Relaxed point defects in La2TeO6 (P212121)

Each is one defect in a periodic cell, named by the atoms that it adds and removes. Nearby atoms may have rearranged, and its site needn't be the most stable one. Unless it was free, the lattice is the bulk crystal's, which may come from another functional.

Ca in place of one La atom (CaLa15O48Te8, charge +1), loosely relaxed in r2SCAN:
72
Lattice="5.5275 9.4807 0 5.5275 -9.4807 0 5.5275 0 -10.3965" pbc="T T T"
O 9.689 0.818 -10.303
O 15.25 0.794 -10.316
O 11.404 -1.381 -10.187
O 11.462 8.095 -10.128
La 10.921 -3.746 -9.928
La 10.916 5.747 -9.932
O 6.727 1.089 -9.713
O 12.245 1.06 -9.727
Te 10.822 -0.023 -8.953
Te 5.318 -0.017 -8.907
La 8.463 2.7 -8.926
La 13.986 2.681 -8.926
O 9.392 -1.281 -8.589
O 9.417 8.174 -8.572
O 10.173 -5.277 -8.115
O 10.167 4.241 -8.104
O 10.005 -8.209 -7.794
O 6.521 -3.459 -7.811
O 12.043 -3.475 -7.822
O 10.08 1.265 -7.746
O 6.428 -0.477 -7.45
O 11.976 -0.517 -7.515
O 7.264 3.476 -6.995
O 12.717 3.454 -6.973
La 8.126 -2.016 -6.751
Te 11.305 -4.797 -6.656
La 8.153 7.418 -6.67
Te 11.288 4.714 -6.637
O 9.886 -3.679 -5.89
O 9.837 5.764 -5.841
Ca 5.352 1.02 -5.741
La 11.315 1.016 -5.71
O 5.204 3.343 -5.414
O 10.662 3.342 -5.43
O 6.871 -3.888 -5.266
O 6.923 5.537 -5.287
O 4.118 -0.836 -5.08
O 7.995 -8.077 -5.025
O 9.688 -0.814 -4.969
O 7.525 0.694 -5.003
La 8.488 -5.697 -4.755
La 8.426 3.744 -4.762
O 7.103 -0.77 -4.659
O 12.609 -1.019 -4.56
Te 2.996 0.043 -3.756
La 5.255 -2.709 -3.706
La 10.992 -2.737 -3.748
Te 8.71 0.006 -3.549
O 9.79 1.526 -3.547
O 4.409 1.27 -3.329
O 9.183 5.24 -2.95
O 9.209 -4.153 -2.916
O 7.349 -5.997 -2.651
O 3.672 -1.3 -2.567
O 7.342 3.439 -2.645
O 9.504 -1.211 -2.387
O 7.439 0.42 -2.251
O 1.794 0.526 -2.341
O 6.644 -3.422 -1.846
O 6.647 6.009 -1.821
Te 8.075 -4.68 -1.476
La 5.665 2.071 -1.493
Te 8.07 4.759 -1.455
La 5.743 -7.375 -1.417
O 3.978 -5.796 -0.702
O 3.972 3.704 -0.707
La 2.603 -0.981 -0.467
O 3.161 -3.352 -0.252
La 8.154 -1.012 -0.312
O 8.644 -3.363 -0.19
O 6.935 -5.543 -0.125
O 6.94 3.942 -0.1

Ca in place of one La atom (CaLa15O48Te8, charge +2, atomic moments summing to 0.9 μB), loosely relaxed in r2SCAN:
72
Lattice="5.5275 9.4807 0 5.5275 -9.4807 0 5.5275 0 -10.3965" pbc="T T T"
O 9.692 0.809 -10.313
O 15.262 0.818 -10.308
O 11.405 -1.391 -10.196
O 11.417 8.094 -10.114
La 10.918 -3.747 -9.945
La 10.923 5.718 -9.944
O 6.737 1.08 -9.715
O 12.248 1.051 -9.73
Te 10.822 -0.035 -8.961
Te 5.324 0.011 -8.901
La 8.486 2.692 -8.942
La 13.965 2.698 -8.939
O 9.386 -1.281 -8.593
O 9.414 8.22 -8.556
O 10.19 -5.293 -8.121
O 10.161 4.242 -8.101
O 9.977 -8.203 -7.785
O 12.056 -3.484 -7.837
O 6.499 -3.438 -7.818
O 10.088 1.263 -7.757
O 11.973 -0.536 -7.52
O 6.415 -0.456 -7.442
O 7.26 3.475 -6.989
O 12.728 3.478 -6.999
Te 11.304 -4.788 -6.66
La 8.116 -2.001 -6.739
Te 11.293 4.723 -6.642
La 8.146 7.417 -6.642
O 9.887 -3.683 -5.899
O 9.838 5.762 -5.836
Ca 5.309 1.037 -5.725
La 11.315 1.013 -5.718
O 5.218 3.345 -5.419
O 10.695 3.347 -5.43
O 6.88 -3.884 -5.278
O 6.924 5.55 -5.3
O 4.118 -0.836 -5.067
O 8.01 -8.072 -5.024
O 9.707 -0.803 -4.972
O 7.433 0.507 -4.986
La 8.47 -5.686 -4.763
La 8.457 3.771 -4.753
O 12.612 -1.012 -4.556
O 7.134 -0.947 -4.553
La 5.275 -2.693 -3.716
La 10.989 -2.733 -3.744
Te 2.99 0.045 -3.746
O 9.755 1.548 -3.599
Te 8.716 -0.002 -3.549
O 4.405 1.276 -3.336
O 9.216 -4.156 -2.914
O 9.184 5.267 -2.943
O 7.369 -6.007 -2.652
O 7.335 3.462 -2.659
O 3.682 -1.28 -2.55
O 9.528 -1.195 -2.378
O 1.784 0.528 -2.337
O 7.468 0.452 -2.24
O 6.645 -3.448 -1.851
O 6.648 6.026 -1.814
Te 8.085 -4.684 -1.475
La 5.678 2.063 -1.495
Te 8.068 4.77 -1.465
La 5.734 -7.364 -1.432
O 3.978 -5.782 -0.711
O 3.985 3.718 -0.692
La 2.605 -0.987 -0.461
La 8.156 -0.991 -0.319
O 3.131 -3.357 -0.225
O 8.638 -3.344 -0.201
O 6.943 -5.55 -0.128
O 6.935 3.928 -0.121
